Relaxed structures: I41md NbP(001) on Fm-3m Li3Sb(110)

8 cells of NbP(001) on 3 of Li3Sb(110), with [010] along [001]; the film is strained by +3.8% and −2.1% in the plane and −0.6% along its normal. The learned potential PET-MAD placed the film on the substrate, for up to three pairs of terminations. DFT then relaxed up to 6 Å on each side of the interface, with the rest of the substrate held and the rest of the film rigid, and the same atoms of each slab alone.

The interface (90 Li, 40 Nb, 40 P and 30 Sb atoms), relaxed in r2SCAN+rVV10:
200
Lattice="0 6.5257 0 -13.8431 0 0 0 0 50.4" pbc="T T F"
Li -13.837 1.407 7.545
Li -9.223 1.407 7.545
Li -4.608 1.407 7.545
Sb -11.531 0.004 7.605
Sb -6.916 0.004 7.605
Sb -2.302 0.004 7.605
Li -13.837 5.12 7.552
Li -9.222 5.12 7.552
Li -4.608 5.12 7.552
Li -11.529 3.261 7.875
Li -6.914 3.261 7.875
Li -2.3 3.261 7.875
Sb -9.227 3.265 9.779
Sb -4.613 3.265 9.779
Sb 0.001 3.265 9.779
Li -9.232 0 9.887
Li -4.617 0 9.887
Li -0.003 0 9.887
Li -11.535 1.572 9.906
Li -6.92 1.572 9.906
Li -2.306 1.572 9.906
Li -11.535 4.956 9.904
Li -6.921 4.956 9.904
Li -2.307 4.956 9.904
Sb -11.536 0 12.171
Sb -6.922 0 12.171
Sb -2.307 0 12.171
Li -9.229 1.631 12.171
Li -4.614 1.631 12.171
Li 0 1.631 12.171
Li -11.536 3.263 12.171
Li -6.922 3.263 12.171
Li -2.307 3.263 12.171
Li -9.229 4.894 12.171
Li -4.614 4.894 12.171
Li 0 4.894 12.171
Li -9.229 0 14.478
Li -4.614 0 14.478
Li 0 0 14.478
Li -11.536 1.631 14.478
Li -6.922 1.631 14.478
Li -2.307 1.631 14.478
Sb -9.229 3.263 14.478
Sb -4.614 3.263 14.478
Sb 0 3.263 14.478
Li -11.536 4.894 14.478
Li -6.922 4.894 14.478
Li -2.307 4.894 14.478
Sb -11.536 0 16.785
Sb -6.922 0 16.785
Sb -2.307 0 16.785
Li -9.229 1.631 16.785
Li -4.614 1.631 16.785
Li 0 1.631 16.785
Li -11.536 3.263 16.785
Li -6.922 3.263 16.785
Li -2.307 3.263 16.785
Li -9.229 4.894 16.785
Li -4.614 4.894 16.785
Li 0 4.894 16.785
Li -9.229 0 19.092
Li -4.614 0 19.092
Li 0 0 19.092
Li -11.536 1.631 19.092
Li -6.922 1.631 19.092
Li -2.307 1.631 19.092
Sb -9.229 3.263 19.092
Sb -4.614 3.263 19.092
Sb 0 3.263 19.092
Li -11.536 4.894 19.092
Li -6.922 4.894 19.092
Li -2.307 4.894 19.092
Sb -11.536 0 21.4
Sb -6.922 0 21.4
Sb -2.307 0 21.4
Li -9.229 1.631 21.4
Li -4.614 1.631 21.4
Li 0 1.631 21.4
Li -11.536 3.263 21.4
Li -6.922 3.263 21.4
Li -2.307 3.263 21.4
Li -9.229 4.894 21.4
Li -4.614 4.894 21.4
Li 0 4.894 21.4
Li -9.229 0 23.707
Li -4.614 0 23.707
Li 0 0 23.707
Li -11.536 1.631 23.707
Li -6.922 1.631 23.707
Li -2.307 1.631 23.707
Sb -9.229 3.263 23.707
Sb -4.614 3.263 23.707
Sb 0 3.263 23.707
Li -11.536 4.894 23.707
Li -6.922 4.894 23.707
Li -2.307 4.894 23.707
Li -2.197 3.264 25.688
Sb -11.497 0 25.934
Sb -2.318 0.001 25.946
Li -9.288 1.641 25.942
Li -7.089 3.264 25.892
Li -9.29 4.884 25.94
Sb -6.979 0 25.979
Li -13.793 1.557 26.098
Li -4.657 1.616 26.095
Li -11.561 3.256 26.113
Li -4.653 4.912 26.102
Li -13.793 4.968 26.103
Li -2.362 1.753 28.021
Li -2.342 4.782 28.032
Li -9.286 6.524 28.084
Li -11.623 1.431 28.336
Li -7.03 1.549 28.273
Sb -9.332 3.268 28.28
Li -7.026 4.963 28.267
Li -11.622 5.074 28.326
Sb -13.816 3.257 28.428
Sb -4.577 3.28 28.792
Li -4.447 0.011 28.946
Li -0.608 0.025 28.872
Nb -9.541 1.605 30.7
Nb -9.537 4.963 30.698
Nb -13.067 1.634 30.846
Nb -2.713 1.689 30.816
Nb -13.073 4.935 30.839
Nb -2.713 4.889 30.823
Nb -6.057 1.648 30.899
Nb -6.059 4.928 30.897
P -11.288 0.019 31.577
P -7.837 0.024 31.632
P -0.981 0.024 31.605
P -11.274 3.287 31.557
P -7.853 3.285 31.603
P -4.349 0.025 31.679
P -0.958 3.288 31.681
P -4.388 3.288 31.793
Nb -11.297 1.654 33.543
Nb -11.298 4.917 33.543
Nb -4.378 1.637 33.629
Nb -0.924 1.643 33.585
Nb -7.849 1.655 33.571
Nb -7.849 4.918 33.571
Nb -4.377 4.938 33.629
Nb -0.925 4.931 33.585
P -13.025 0.024 34.51
P -9.579 0.023 34.509
P -6.125 0.024 34.536
P -2.642 0.025 34.542
P -13.029 3.286 34.51
P -9.578 3.286 34.505
P -6.121 3.287 34.537
P -2.644 3.287 34.544
Nb -11.303 0.024 36.403
Nb -7.843 0.024 36.403
Nb -4.382 0.024 36.403
Nb -0.921 0.024 36.403
Nb -11.303 3.287 36.403
Nb -7.843 3.287 36.403
Nb -4.382 3.287 36.403
Nb -0.921 3.287 36.403
P -13.032 1.656 37.34
P -9.572 1.656 37.34
P -6.111 1.656 37.34
P -2.65 1.656 37.34
P -13.032 4.919 37.34
P -9.572 4.919 37.34
P -6.111 4.919 37.34
P -2.65 4.919 37.34
Nb -13.027 0.023 39.245
Nb -9.566 0.023 39.245
Nb -6.106 0.023 39.245
Nb -2.645 0.023 39.245
Nb -13.027 3.286 39.245
Nb -9.566 3.286 39.245
Nb -6.106 3.286 39.245
Nb -2.645 3.286 39.245
P -11.298 1.654 40.19
P -7.838 1.654 40.19
P -4.377 1.654 40.19
P -0.916 1.654 40.19
P -11.298 4.917 40.19
P -7.838 4.917 40.19
P -4.377 4.917 40.19
P -0.916 4.917 40.19
Nb -13.024 1.651 42.11
Nb -9.563 1.651 42.11
Nb -6.103 1.651 42.11
Nb -2.642 1.651 42.11
Nb -13.024 4.914 42.11
Nb -9.563 4.914 42.11
Nb -6.103 4.914 42.11
Nb -2.642 4.914 42.11
P -11.296 0.02 42.983
P -7.836 0.02 42.983
P -4.375 0.02 42.983
P -0.914 0.02 42.983
P -11.296 3.283 42.983
P -7.836 3.283 42.983
P -4.375 3.283 42.983
P -0.914 3.283 42.983

The strained slab of I41md NbP(001) alone (40 Nb and 40 P atoms), relaxed in r2SCAN+rVV10:
80
Lattice="0 6.5257 0 -13.8431 0 0 0 0 25.6" pbc="T T F"
Nb -13.021 1.656 6.674
Nb -9.569 1.656 6.673
Nb -6.101 1.656 6.676
Nb -2.644 1.656 6.674
Nb -13.024 4.918 6.674
Nb -9.567 4.919 6.673
Nb -6.104 4.919 6.676
Nb -2.641 4.918 6.674
P -11.295 0.024 7.448
P -7.835 0.025 7.444
P -4.372 0.024 7.447
P -0.911 0.025 7.444
P -11.295 3.288 7.449
P -7.835 3.287 7.444
P -4.372 3.288 7.447
P -0.912 3.287 7.445
Nb -11.294 1.656 9.388
Nb -7.834 1.656 9.386
Nb -4.373 1.656 9.387
Nb -0.912 1.656 9.386
Nb -11.294 4.919 9.388
Nb -7.834 4.919 9.386
Nb -4.373 4.919 9.387
Nb -0.912 4.919 9.386
P -13.025 0.024 10.335
P -9.564 0.024 10.335
P -6.103 0.024 10.335
P -2.642 0.024 10.335
P -13.025 3.287 10.335
P -9.564 3.287 10.335
P -6.103 3.287 10.335
P -2.642 3.287 10.335
Nb -11.294 0.024 12.213
Nb -7.834 0.024 12.213
Nb -4.373 0.024 12.213
Nb -0.912 0.024 12.213
Nb -11.294 3.287 12.213
Nb -7.834 3.287 12.213
Nb -4.373 3.287 12.213
Nb -0.912 3.287 12.213
P -13.023 1.657 13.15
P -9.562 1.657 13.15
P -6.102 1.657 13.15
P -2.641 1.657 13.15
P -13.023 4.919 13.15
P -9.562 4.919 13.15
P -6.102 4.919 13.15
P -2.641 4.919 13.15
Nb -13.018 0.023 15.055
Nb -9.557 0.023 15.055
Nb -6.096 0.023 15.055
Nb -2.636 0.023 15.055
Nb -13.018 3.286 15.055
Nb -9.557 3.286 15.055
Nb -6.096 3.286 15.055
Nb -2.636 3.286 15.055
P -11.289 1.654 16
P -7.828 1.654 16
P -4.368 1.654 16
P -0.907 1.654 16
P -11.289 4.917 16
P -7.828 4.917 16
P -4.368 4.917 16
P -0.907 4.917 16
Nb -13.015 1.651 17.92
Nb -9.554 1.651 17.92
Nb -6.094 1.651 17.92
Nb -2.633 1.651 17.92
Nb -13.015 4.914 17.92
Nb -9.554 4.914 17.92
Nb -6.094 4.914 17.92
Nb -2.633 4.914 17.92
P -11.287 0.02 18.792
P -7.827 0.02 18.792
P -4.366 0.02 18.792
P -0.905 0.02 18.792
P -11.287 3.283 18.792
P -7.827 3.283 18.792
P -4.366 3.283 18.792
P -0.905 3.283 18.792
